Relaxed crystal structures

CaNi4Ga (Cmmm), relaxed in r2SCAN:
{"group": "Cmmm", "cell": {"a": 4.947, "b": 8.537, "c": 3.942}, "sites": [["Ca", "2a", 0, 0, 0], ["Ni", "4i", 0, 0.3275, 0], ["Ni", "4f", 0.25, 0.25, 0.5], ["Ga", "2c", 0.5, 0, 0.5]]}

LaCo4Ga (Cmmm), relaxed in r2SCAN:
{"group": "Cmmm", "cell": {"a": 5.025, "b": 9.235, "c": 3.996}, "sites": [["La", "2a", 0, 0, 0], ["Co", "4i", 0, 0.3071, 0], ["Co", "4f", 0.25, 0.25, 0.5], ["Ga", "2c", 0.5, 0, 0.5]]}

Fe4ZnGa (C2/m), relaxed in r2SCAN:
{"group": "C2/m", "cell": {"a": 8.678, "b": 4.094, "c": 5.043, "beta": 125.4}, "sites": [["Fe", "4i", 0.3331, 0, 0.5146], ["Fe", "4i", 0.3336, 0, 0.0155], ["Ga", "2a", 0, 0, 0], ["Zn", "2c", 0, 0, 0.5]]}

HfNi4Ga (F-43m), relaxed in r2SCAN:
{"group": "F-43m", "cell": {"a": 6.704}, "sites": [["Hf", "4a", 0, 0, 0], ["Ga", "4c", 0.25, 0.25, 0.25], ["Ni", "16e", 0.6245, 0.6245, 0.6245]]}

Fe4NiGa (C2/m), relaxed in r2SCAN:
{"group": "C2/m", "cell": {"a": 8.645, "b": 4.042, "c": 4.94, "beta": 124.94}, "sites": [["Fe", "4i", 0.3378, 0, 0.5122], ["Fe", "4i", 0.3278, 0, 0.0018], ["Ga", "2a", 0, 0, 0], ["Ni", "2c", 0, 0, 0.5]]}
